Relaxed point defects in Ag2HgGeTe3S (Cm)

Each is one defect in a periodic cell, named by the atoms that it adds and removes. Nearby atoms may have rearranged, and its site needn't be the most stable one. Unless it was free, the lattice is the bulk crystal's, which may come from another functional.

One interstitial Fe atom (Ag12FeGe6Hg6S6Te18, charge +1, atomic moments summing to 2.9 μB), loosely relaxed in r2SCAN+rVV10:
49
Lattice="-4.2709 -8.7653 6.0591 4.2709 -8.7653 -6.0591 8.8581 -4.3827 6.0009" pbc="T T T"
Hg 5.86 -8.807 -2.913
S 4.023 -13.099 -1.637
Te 7.879 -13.064 -1.136
Te 3.717 -8.831 -1.14
Ag 4.242 -15.046 -0.137
Ag 0.082 -15.866 0.025
Ag 8.706 -10.595 0
Ag 4.262 -6.342 0.013
Ag 4.387 -11.319 0.067
Te 10.829 -15.096 1.462
Te 10.879 -11.204 1.534
Te 6.339 -15.464 1.632
Te 2.068 -2.352 1.605
Te 2.128 -15.23 1.697
Te 2.106 -11.17 1.66
Te 6.498 -10.773 1.714
Te 6.423 -6.738 1.665
Te 2.01 -6.466 1.653
Hg 10.425 -17.42 2.856
Hg 5.56 -4.525 3.016
Hg 5.941 -13.135 3.098
Hg 10.457 -8.986 3.149
Ge 10.534 -13.173 3.205
Ge -2.139 -9.052 3.153
Hg 1.938 -8.824 3.17
Ge 1.615 -4.398 3.2
Ge 1.765 -13.184 3.288
Ge 6.189 -8.755 3.327
Ge 5.944 -17.398 3.375
S 8.649 -13.198 4.386
S -0.103 -13.188 4.512
S 4.068 -17.437 4.569
S 4.334 -8.776 4.588
Te 8.175 -17.698 4.796
Te 3.835 -13.085 4.934
Te 8.307 -8.551 4.896
Te -0.243 -8.898 4.955
Ag 8.908 -11.123 5.71
Ag 8.903 -15.121 5.909
Ag 4.313 -6.759 6.028
Ag 8.848 -5.85 5.989
Ag 4.447 -15.508 6.111
Ag 0.183 -11.411 6.211
Ag 4.48 -10.675 6.206
Te 6.702 -15.508 7.6
Te 6.773 -11.316 7.656
Te 2.229 -10.795 7.982
Fe 4.634 -10.86 9.214
S 4.68 -13.055 10.096

One interstitial Fe atom (Ag12FeGe6Hg6S6Te18, charge +3, atomic moments summing to 3 μB), loosely relaxed in r2SCAN+rVV10:
49
Lattice="-4.2709 -8.7653 6.0591 4.2709 -8.7653 -6.0591 8.8581 -4.3827 6.0009" pbc="T T T"
Hg 5.856 -8.789 -2.94
S 4.052 -13.128 -1.569
Te 7.879 -13.083 -1.122
Te 3.754 -8.781 -1.128
Ag 0.077 -10.698 -0.066
Ag 4.289 -15.036 -0.03
Ag 4.377 -11.271 0.031
Ag 8.671 -10.599 -0.037
Ag -0.025 -15.811 0.054
Ag 4.291 -6.293 0.055
Te 10.807 -15.124 1.5
Te 10.814 -11.162 1.548
Te 6.405 -15.471 1.648
Te 6.474 -6.771 1.631
Te 2.003 -6.457 1.647
Te 2.084 -2.341 1.627
Te 2.09 -15.216 1.672
Te 2.125 -11.174 1.671
Te 6.476 -10.779 1.684
Hg 10.606 -17.42 3.019
Hg 5.535 -4.635 3.036
Hg 5.947 -13.125 3.093
Hg 10.461 -8.882 3.117
Hg 1.93 -8.816 3.134
Ge 10.558 -13.167 3.22
Ge -2.157 -8.93 3.22
Ge 1.623 -4.395 3.2
Ge 6.001 -17.441 3.32
Ge 1.744 -13.191 3.284
Ge 6.205 -8.766 3.319
S 8.657 -13.203 4.374
S 4.142 -17.439 4.526
S -0.136 -13.208 4.492
S 4.327 -8.764 4.543
Te 8.258 -17.671 4.722
Te 3.832 -13.139 4.91
Te 8.311 -8.609 4.888
Te -0.223 -8.839 4.962
Ag 8.898 -11.176 5.755
Ag 4.341 -6.79 6.016
Ag 8.824 -6.005 6.021
Ag 4.522 -15.561 6.089
Ag 0.126 -11.386 6.119
Ag 4.352 -10.685 6.116
Te 6.733 -15.355 7.615
Te 6.659 -11.194 7.624
Te 2.174 -10.858 7.938
Fe 4.533 -11.006 9.197
S 4.651 -13.102 10.204
